Relaxed point defects in LaOI (P4/nmm)

Each is one defect in a periodic cell, named by the atoms that it adds and removes. Nearby atoms may have rearranged, and its site needn't be the most stable one. Unless it was free, the lattice is the bulk crystal's, which may come from another functional.

One interstitial H atom (HI16La16O16, charge +1), relaxed in r2SCAN+rVV10:
49
Lattice="-8.3049 -8.3049 0 8.3049 -8.3049 0 0 -8.3049 9.1369" pbc="T T T"
O -4.151 -12.457 0.015
O 0 -12.478 0.008
O 4.15 -12.456 0.018
O -6.221 -10.354 0.007
O -2.068 -10.387 0.006
O 2.069 -10.388 0.01
O 6.223 -10.355 0.007
O -4.108 -8.294 0.005
O -0.001 -8.301 0.036
O 4.108 -8.295 0.003
O -2.065 -6.217 0.037
O 2.069 -6.218 0.034
O -0.001 -4.135 0.063
La -0.004 -14.51 1.133
La -4.139 -10.388 1.205
La -0.003 -10.39 1.207
La 4.139 -10.387 1.206
La -4.138 -6.213 1.217
La 0.001 -6.237 1.234
La 4.136 -6.214 1.219
La -0.001 -2.169 1.279
I -2.028 -16.605 3.008
I 2.033 -16.605 3.009
I -2.05 -12.475 3.054
I 2.055 -12.471 3.051
I 6.221 -12.454 3.088
I -6.222 -12.449 3.092
I -2.085 -8.303 3.082
I 2.081 -8.309 3.081
I 0.002 -18.671 6.089
I -4.105 -14.508 6.062
I -0.002 -14.504 6.1
I 4.106 -14.506 6.062
I -4.18 -10.389 6.07
I 4.187 -10.389 6.068
I -0.001 -10.322 6.135
I 0.002 -6.241 6.112
La -6.015 -16.575 7.879
La 6.016 -16.577 7.878
La -2.08 -20.754 7.951
La 2.084 -20.755 7.951
La -2.03 -16.6 7.965
La 2.032 -16.602 7.965
La -2.075 -12.447 7.986
La 2.075 -12.446 7.987
H 0.001 -9.079 8.218
O 0 -8.416 8.961
O -6.22 -14.567 9.121
O 6.219 -14.568 9.117

One interstitial H atom (HI16La16O16, charge -1), loosely relaxed in r2SCAN+rVV10:
49
Lattice="-8.3049 -8.3049 0 8.3049 -8.3049 0 0 -8.3049 9.1369" pbc="T T T"
O -0.007 -8.312 0.005
O -2.086 -6.231 0.012
O 2.079 -6.231 0.009
O -0.008 -4.149 0.013
La -4.157 -10.386 1.181
La -0.008 -10.396 1.181
La 4.145 -10.385 1.182
La -4.171 -6.229 1.181
La -0.005 -6.232 1.173
La 4.159 -6.23 1.183
La -0.007 -2.065 1.18
La -0.012 -14.529 1.255
I -2.133 -16.666 3.018
I 2.133 -16.664 3.028
I -2.141 -12.407 3.021
I 2.131 -12.412 3.03
I 2.061 -8.307 3.05
I -6.239 -12.464 3.053
I 6.228 -12.468 3.057
I -2.079 -8.305 3.061
H -0.003 -14.539 3.302
I -0.005 -18.678 6.076
I -4.156 -14.53 6.073
I 4.138 -14.529 6.069
I -4.163 -10.374 6.089
I -0.004 -10.385 6.068
I 4.148 -10.376 6.093
I -0.007 -6.223 6.079
I -0.008 -14.541 6.21
La -2.076 -20.769 7.964
La 2.066 -20.77 7.965
La -6.242 -16.604 7.967
La -2.081 -16.607 7.957
La 2.072 -16.608 7.958
La 6.231 -16.603 7.961
La -2.078 -12.459 7.958
La 2.066 -12.46 7.96
O -0.006 -20.714 9.104
O -2.084 -18.678 9.125
O 2.074 -18.679 9.126
O -4.152 -16.614 9.13
O 4.141 -16.613 9.128
O -6.188 -14.535 9.113
O 6.175 -14.534 9.105
O -4.15 -12.456 9.127
O 4.137 -12.458 9.126
O -2.084 -10.389 9.128
O 2.074 -10.391 9.13
O -0.007 -8.35 9.111

One interstitial H atom (HI16La16O16, atomic moments summing to 0.5 μB), relaxed in r2SCAN+rVV10:
49
Lattice="-8.3049 -8.3049 0 8.3049 -8.3049 0 0 -8.3049 9.1369" pbc="T T T"
La -0.008 -14.534 1.203
La -4.16 -10.383 1.174
La -0.007 -10.382 1.173
La 4.146 -10.384 1.174
La -4.157 -6.231 1.172
La -0.007 -6.232 1.161
La 4.142 -6.23 1.175
La -0.007 -2.08 1.172
I -2.101 -16.632 3.042
I 2.089 -16.633 3.04
I -6.243 -12.474 3.037
I 6.233 -12.474 3.036
I -2.104 -12.441 3.041
I 2.094 -12.442 3.042
I -2.072 -8.305 3.037
I 2.062 -8.306 3.037
H -0.012 -14.536 3.756
I -0.004 -18.683 6.069
I -4.16 -14.529 6.07
I -0.006 -14.534 6.07
I 4.149 -14.53 6.067
I -4.157 -10.375 6.075
I -0.004 -10.375 6.071
I 4.146 -10.375 6.075
I -0.005 -6.224 6.079
La -2.089 -16.619 7.943
La 2.08 -16.619 7.944
La -2.089 -12.45 7.943
La 2.079 -12.449 7.944
La -2.077 -20.767 7.95
La 2.066 -20.767 7.95
La -6.239 -16.604 7.952
La 6.228 -16.603 7.952
O -0.007 -20.756 9.133
O -2.082 -18.686 9.126
O 2.071 -18.686 9.127
O -4.158 -16.611 9.125
O -0.006 -16.61 9.114
O 4.145 -16.61 9.127
O -6.227 -14.534 9.135
O -2.079 -14.535 9.114
O 2.069 -14.535 9.114
O 6.215 -14.533 9.135
O -4.158 -12.458 9.125
O -0.007 -12.461 9.114
O 4.144 -12.459 9.126
O -2.081 -10.383 9.126
O 2.071 -10.383 9.126
O -0.007 -8.312 9.135
